Relaxed structures: Cu2SnCl6

In Cu2SnCl6, one Cl atom in 24 (site 2 of 2) was replaced by O or I. All runs used one cell of 36 atoms, in which the atoms and the lattice relaxed.

Cu2SnCl6 (R3), relaxed in optPBE-vdW (VASP):
{"group": "R3", "cell": {"a": 6.47, "c": 18.184}, "sites": [["Cl", "9b", 0.0078, 0.3528, 0.1489], ["Cl", "9b", 0.0092, 0.687, 0.3197], ["Cu", "3a", 0, 0, 0.1448], ["Cu", "3a", 0, 0, 0.9919], ["Sn", "3a", 0, 0, 0.4016]]}

Cu2SnCl6 (R3), relaxed in r2SCAN+rVV10 (our DFT code):
{"group": "R3", "cell": {"a": 6.344, "c": 17.568}, "sites": [["Cl", "9b", 0.0206, 0.3408, 0.1838], ["Cl", "9b", 0.0216, 0.6754, 0.348], ["Cu", "3a", 0, 0, 0.0068], ["Cu", "3a", 0, 0, 0.8552], ["Sn", "3a", 0, 0, 0.5983]]}

Cu2SnCl6 (R3), relaxed in HSE06+D3(BJ) (our DFT code):
{"group": "R3", "cell": {"a": 6.321, "c": 17.55}, "sites": [["Cl", "9b", 0.0091, 0.3596, 0.149], ["Cl", "9b", 0.013, 0.6938, 0.3192], ["Cu", "3a", 0, 0, 0.1486], ["Cu", "3a", 0, 0, 0.9893], ["Sn", "3a", 0, 0, 0.4017]]}

O substituting for Cl (site 2 of 2) in Cu2SnCl6 (R3), 1 in 24, spin-polarized, relaxed in r2SCAN+D3(BJ) (our DFT code):
36
Lattice="0.0264 7.2533 5.862 -6.3153 -3.6754 5.8944 6.3259 -3.6512 5.921" pbc="T T T"
Cl -1.095 -1.775 3.267
Cl 2.09 -0.136 3.251
Cl -1.07 1.835 3.272
Sn -3.117 -1.79 4.681
Sn 3.161 -1.847 4.693
Sn 0.01 3.62 4.696
Cu -0.006 -3.688 6.012
Cu -6.279 -3.644 5.962
Cu 3.214 1.851 5.991
Cl -2.215 -3.598 6.113
Cl 4.151 -3.591 6.145
Cl -5.16 -1.741 6.073
Cu -3.191 1.822 6.102
Cl 0.992 1.849 6.098
Cl 1.094 5.33 6.109
Cl 1.175 -1.805 6.165
Cl -2.089 -0.123 6.178
Cl 4.173 -0.146 6.19
Cl -1.987 3.674 6.157
Cl -1.138 -5.434 9.146
Cl -4.344 -0.021 9.094
Cl -0.96 1.583 9.068
Cl 2.263 3.621 9.111
Cl -4.074 3.723 9.07
Cl 2.237 -3.638 9.153
Cu -3.118 -1.87 9.232
Cl -0.92 -1.926 9.155
Cl 5.239 1.66 9.183
Cu 0.038 3.556 9.218
Cu 3.058 -1.497 9.349
O 1.765 -0.288 9.397
Sn 0.156 -0.116 10.505
Cl -1.904 0.02 11.945
Cl 1.127 1.652 11.967
Cl 0.935 -1.823 12.176
Cu 0.036 -0.093 15.072

O substituting for Cl (site 2 of 2) in Cu2SnCl6 (R3), 1 in 24, spin-polarized, relaxed in rVV10 (our DFT code):
36
Lattice="0.0208 7.3528 5.9153 -6.375 -3.6992 5.9214 6.3954 -3.6871 5.951" pbc="T T T"
Cu 0.042 0.019 0.151
Cl 2.086 -0.103 3.248
Cl -1.061 -1.768 3.262
Cl -1.114 1.841 3.287
Sn 3.205 -1.857 4.721
Sn -3.148 -1.8 4.701
Sn -0.006 3.67 4.741
Cu -0.002 -3.723 6.095
Cl -5.242 -1.731 6.139
Cu 3.245 1.881 6.108
Cl -2.236 -3.672 6.168
Cl 4.198 -3.665 6.206
Cl 1.164 -1.798 6.228
Cl -2.074 -0.101 6.239
Cu -3.208 1.85 6.195
Cl 0.999 1.838 6.176
Cl -2.048 3.762 6.244
Cl 1.145 5.414 6.183
Cl 4.257 -0.126 6.265
Cl -4.364 0.029 9.125
Cl -1.025 1.652 9.115
Cl -4.114 3.739 9.119
Cl -1.099 -5.446 9.166
Cl 2.231 -3.676 9.156
Cl -0.921 -1.957 9.18
Cu -3.141 -1.85 9.242
Cl 5.257 1.72 9.219
Cu 0.05 3.621 9.227
Cl 2.299 3.651 9.151
Cu 3.06 -1.493 9.338
O 1.781 -0.222 9.361
Sn 0.176 -0.08 10.548
Cl -1.937 0.062 12.043
Cl 1.181 1.712 12.06
Cl 0.954 -1.848 12.244
Cu 0.037 -0.055 15.128

O substituting for Cl (site 2 of 2) in Cu2SnCl6 (R3), 1 in 24, spin-polarized, relaxed in optPBE-vdW (VASP):
36
Lattice="0.0196 7.3988 6.0441 -6.4162 -3.7251 6.0555 6.4363 -3.7141 6.0844" pbc="T T T"
Cu 0.035 0.017 0.123
Cl -1.095 -1.801 3.364
Cl 2.136 -0.116 3.351
Cl -1.123 1.884 3.387
Sn 3.225 -1.87 4.829
Sn -3.17 -1.813 4.806
Sn -0.009 3.69 4.843
Cu -0.003 -3.745 6.196
Cl -5.253 -1.764 6.245
Cu 3.263 1.892 6.206
Cl -2.247 -3.67 6.271
Cl 4.222 -3.66 6.318
Cl 1.19 -1.823 6.328
Cl -2.11 -0.115 6.341
Cu -3.232 1.858 6.292
Cl 1.006 1.875 6.276
Cl 1.124 5.437 6.281
Cl 4.268 -0.132 6.353
Cl -2.037 3.763 6.352
Cl -1 1.642 9.345
Cl -4.145 3.792 9.349
Cl -1.132 -5.515 9.408
Cl 2.271 -3.714 9.403
Cl -0.926 -1.944 9.414
Cl -4.423 0.003 9.355
Cl 2.3 3.705 9.391
Cu -3.154 -1.859 9.48
Cl 5.315 1.714 9.459
Cu 0.04 3.635 9.462
Cu 3.076 -1.509 9.589
O 1.786 -0.235 9.621
Sn 0.178 -0.086 10.794
Cl -1.936 0.044 12.272
Cl 1.158 1.713 12.304
Cl 0.964 -1.84 12.494
Cu 0.041 -0.068 15.509

O substituting for Cl (site 2 of 2) in Cu2SnCl6 (R3), 1 in 24, spin-polarized, relaxed in r2SCAN+rVV10 (our DFT code):
36
Lattice="0.026 7.2443 5.8331 -6.3043 -3.6672 5.8612 6.318 -3.6453 5.8897" pbc="T T T"
Cl -1.089 -1.763 3.243
Cl 2.079 -0.133 3.23
Cl -1.064 1.823 3.251
Sn -3.113 -1.786 4.655
Sn 3.157 -1.844 4.668
Sn 0.012 3.614 4.673
Cu -6.269 -3.638 5.931
Cu -0.006 -3.68 5.983
Cl -5.156 -1.732 6.047
Cu 3.212 1.85 5.966
Cl -2.214 -3.597 6.086
Cl 4.143 -3.592 6.118
Cl 1.171 -1.796 6.141
Cu -3.185 1.818 6.07
Cl 0.991 1.84 6.074
Cl -1.987 3.674 6.131
Cl 1.097 5.323 6.086
Cl -2.078 -0.122 6.152
Cl 4.173 -0.147 6.168
Cl -4.329 -0.009 9.042
Cl -0.97 1.587 9.017
Cl -4.066 3.712 9.019
Cl -1.128 -5.415 9.092
Cl 2.228 -3.628 9.1
Cl -0.914 -1.926 9.103
Cl 5.223 1.657 9.13
Cl 2.264 3.612 9.058
Cu -3.111 -1.863 9.176
Cu 0.039 3.556 9.162
Cu 3.057 -1.488 9.288
O 1.767 -0.276 9.334
Sn 0.159 -0.11 10.446
Cl -1.899 0.029 11.89
Cl 1.135 1.655 11.908
Cl 0.934 -1.821 12.113
Cu 0.035 -0.091 14.983

O substituting for Cl (site 2 of 2) in Cu2SnCl6 (R3), 1 in 24, spin-polarized, relaxed in HSE06+D3(BJ) (our DFT code):
36
Lattice="0.0379 7.2096 5.8182 -6.2775 -3.6616 5.8481 6.304 -3.6332 5.8943" pbc="T T T"
Cu 0.034 0.052 0.12
Cl -1.104 -1.741 3.236
Cl 2.052 -0.175 3.244
Cl -1.024 1.817 3.246
Sn -3.086 -1.783 4.65
Sn 3.141 -1.844 4.667
Sn 0.029 3.607 4.665
Cu -0.009 -3.683 6.049
Cl -5.111 -1.688 6.007
Cl 0.962 1.841 6.05
Cu 3.212 1.849 6.028
Cl -2.242 -3.59 6.061
Cl 4.106 -3.576 6.106
Cl 1.183 -1.779 6.131
Cl -2.027 -0.17 6.137
Cl -1.959 3.664 6.087
Cl 1.108 5.28 6.07
Cl 4.158 -0.183 6.167
Cu -3.152 1.769 6.208
Cl -4.319 -0.004 9.033
Cl -0.96 1.536 9
Cl -4.012 3.732 8.987
Cl -1.145 -5.379 9.094
Cl 2.245 -3.604 9.113
Cu -3.103 -1.887 9.106
Cl -0.886 -1.934 9.11
Cl 5.219 1.613 9.132
Cu 0.052 3.521 9.087
Cl 2.299 3.592 9.05
Cu 3.072 -1.47 9.24
O 1.776 -0.288 9.316
Sn 0.173 -0.13 10.422
Cl -1.85 0.04 11.87
Cl 1.164 1.611 11.864
Cl 0.935 -1.815 12.093
Cu 0.05 -0.1 14.875

I substituting for Cl (site 2 of 2) in Cu2SnCl6 (R3), 1 in 24, relaxed in r2SCAN+D3(BJ) (our DFT code):
36
Lattice="-0.0196 7.3863 5.9571 -6.4051 -3.6674 5.9459 6.4307 -3.7047 5.9502" pbc="T T T"
Cu -0.034 0 0.094
Cl -1.181 -1.779 3.314
Cl 2.141 -0.12 3.286
Cl -0.852 1.884 3.276
Sn 3.208 -1.858 4.7
Sn 0.026 3.702 4.732
Sn -3.204 -1.843 4.75
Cu 3.19 1.779 6.048
Cu -0.014 -3.683 6.077
Cl 1.186 -1.821 6.139
Cl 4.293 -0.143 6.129
Cl -2.226 -3.561 6.239
Cl 4.18 -3.626 6.156
Cl -5.227 -1.807 6.193
Cl -2.203 -0.075 6.18
Cl 0.979 1.943 6.188
Cl -1.974 3.707 6.208
Cl 1.014 5.438 6.205
I 2.203 0.197 9.099
Cl -1.171 -5.485 9.214
Cl 5.43 1.732 9.242
Cl 2.179 3.791 9.215
Cl 2.16 -3.844 9.252
Cu 3.365 -1.995 9.314
Cu -3.235 -1.824 9.33
Cl -1.015 -1.765 9.266
Cl -4.344 0.098 9.266
Cl -1.165 1.784 9.346
Cl -4.172 3.757 9.276
Cu -0.043 3.696 9.372
Sn -0.056 0.014 10.735
Cu 3.177 -1.812 11.968
Cl 0.97 -1.758 12.173
Cl -2.05 0.002 12.194
Cl 0.948 1.733 12.263
Cu 0.036 0.056 15.288

I substituting for Cl (site 2 of 2) in Cu2SnCl6 (R3), 1 in 24, relaxed in rVV10 (our DFT code):
36
Lattice="-0.019 7.468 5.9815 -6.4728 -3.7205 5.985 6.499 -3.7575 5.9902" pbc="T T T"
Cu -0.041 0.004 0.161
Cl -1.162 -1.786 3.307
Cl 2.124 -0.105 3.279
Cl -0.861 1.854 3.265
Sn 3.236 -1.885 4.727
Sn -3.238 -1.873 4.782
Sn 0.028 3.74 4.751
Cu 3.231 1.794 6.139
Cu -3.276 1.899 6.13
Cu -0.015 -3.735 6.182
Cl 4.214 -3.717 6.222
Cl 1.155 -1.823 6.202
Cl 4.386 -0.127 6.18
Cl 0.985 1.923 6.245
Cl -2.257 -3.661 6.301
Cl -5.319 -1.812 6.26
Cl -2.181 -0.075 6.254
Cl -2.03 3.77 6.267
Cl 1.06 5.52 6.258
I 2.265 0.221 9.127
Cl -1.15 -5.545 9.246
Cl 2.193 3.788 9.229
Cl 2.147 -3.88 9.297
Cu 3.395 -2.03 9.324
Cu -3.261 -1.863 9.33
Cl -1.014 -1.847 9.284
Cl -4.353 0.099 9.29
Cl 5.459 1.758 9.26
Cl -4.215 3.751 9.291
Cl -1.212 1.802 9.36
Cu -0.058 3.722 9.367
Sn -0.052 -0.005 10.791
Cl 0.987 -1.837 12.27
Cl -2.099 0.013 12.286
Cl 1.002 1.759 12.357
Cu 0.038 0.037 15.328

I substituting for Cl (site 2 of 2) in Cu2SnCl6 (R3), 1 in 24, relaxed in optPBE-vdW (VASP):
36
Lattice="-0.021 7.5151 6.1193 -6.5184 -3.7435 6.1242 6.5368 -3.7784 6.1224" pbc="T T T"
Cu -0.04 0 0.13
Cl -1.201 -1.818 3.417
Cl 2.166 -0.117 3.385
Cl -0.872 1.897 3.38
Sn 3.253 -1.896 4.836
Sn -3.265 -1.885 4.896
Sn 0.029 3.763 4.865
Cu 3.255 1.818 6.242
Cu -3.3 1.911 6.233
Cu -0.017 -3.757 6.288
Cl 4.241 -3.716 6.323
Cl 1.181 -1.847 6.307
Cl 4.371 -0.14 6.3
Cl -2.271 -3.658 6.41
Cl -5.338 -1.84 6.371
Cl -2.221 -0.086 6.361
Cl 1 1.96 6.357
Cl -2.028 3.78 6.366
Cl 1.045 5.542 6.367
I 2.241 0.195 9.348
Cl -1.189 -5.596 9.494
Cl 2.183 -3.913 9.541
Cl -1.033 -1.826 9.539
Cl -4.411 0.081 9.541
Cl 5.514 1.752 9.5
Cl -4.259 3.809 9.542
Cl 2.202 3.842 9.473
Cu 3.412 -2.037 9.567
Cu -3.287 -1.874 9.585
Cl -1.196 1.807 9.609
Cu -0.058 3.749 9.618
Sn -0.052 0.003 11.036
Cl 0.99 -1.817 12.512
Cl -2.091 0.006 12.533
Cl 0.989 1.766 12.592
Cu 0.019 0.034 15.715

I substituting for Cl (site 2 of 2) in Cu2SnCl6 (R3), 1 in 24, relaxed in r2SCAN+rVV10 (our DFT code):
36
Lattice="-0.018 7.3731 5.9232 -6.398 -3.6665 5.9175 6.4203 -3.7 5.9206" pbc="T T T"
Cu -0.035 0.003 0.097
Cl -1.176 -1.774 3.292
Cl 2.129 -0.119 3.264
Cl -0.846 1.873 3.251
Sn 3.201 -1.855 4.677
Sn -3.2 -1.844 4.726
Sn 0.026 3.696 4.706
Cu -0.015 -3.68 6.048
Cu 3.186 1.777 6.019
Cl 4.168 -3.626 6.133
Cl 1.176 -1.813 6.112
Cl 4.294 -0.142 6.102
Cl -2.228 -3.567 6.213
Cl -5.224 -1.802 6.169
Cl -2.195 -0.078 6.156
Cl 0.975 1.935 6.162
Cl -1.972 3.705 6.184
Cl 1.02 5.431 6.177
I 2.206 0.195 9.054
Cl -1.169 -5.475 9.164
Cl 2.145 -3.842 9.201
Cl -1.011 -1.777 9.214
Cl -4.335 0.097 9.214
Cl 5.415 1.73 9.188
Cl -4.162 3.737 9.22
Cl 2.18 3.774 9.16
Cu 3.361 -2.001 9.262
Cu -3.23 -1.827 9.275
Cl -1.169 1.774 9.289
Cu -0.043 3.683 9.313
Sn -0.057 0.007 10.68
Cu 3.172 -1.812 11.911
Cl 0.965 -1.765 12.12
Cl -2.052 0.003 12.138
Cl 0.952 1.726 12.206
Cu 0.036 0.051 15.202

I substituting for Cl (site 2 of 2) in Cu2SnCl6 (R3), 1 in 24, relaxed in HSE06+D3(BJ) (our DFT code):
36
Lattice="-0.0153 7.3379 5.9021 -6.3701 -3.652 5.8973 6.3956 -3.6842 5.9046" pbc="T T T"
Cu -0.038 0 0.161
Cl -0.813 1.88 3.243
Cl -1.194 -1.744 3.288
Cl 2.119 -0.149 3.26
Sn -3.187 -1.837 4.711
Sn 3.188 -1.845 4.666
Sn 0.029 3.677 4.693
Cu -3.239 1.881 6.03
Cu -0.01 -3.662 6.099
Cl 4.117 -3.602 6.111
Cl -5.181 -1.773 6.144
Cl 1.194 -1.778 6.089
Cl 4.279 -0.173 6.088
Cl -2.174 -0.107 6.127
Cu 3.172 1.773 6.064
Cl 0.937 1.927 6.14
Cl -2.248 -3.547 6.186
Cl -1.947 3.717 6.151
Cl 1.031 5.372 6.154
I 2.187 0.205 9.038
Cl -1.186 -5.429 9.144
Cl 2.211 3.762 9.137
Cl 2.123 -3.861 9.18
Cu 3.351 -2.007 9.158
Cu -3.208 -1.818 9.177
Cl -0.967 -1.764 9.19
Cl -4.335 0.118 9.191
Cl 5.388 1.687 9.168
Cl -4.11 3.721 9.199
Cu -0.037 3.666 9.215
Cl -1.159 1.73 9.259
Sn -0.05 0.003 10.642
Cl 0.925 -1.756 12.076
Cl -2.02 0.028 12.087
Cl 0.966 1.683 12.159
Cu 0.042 0.046 15.083
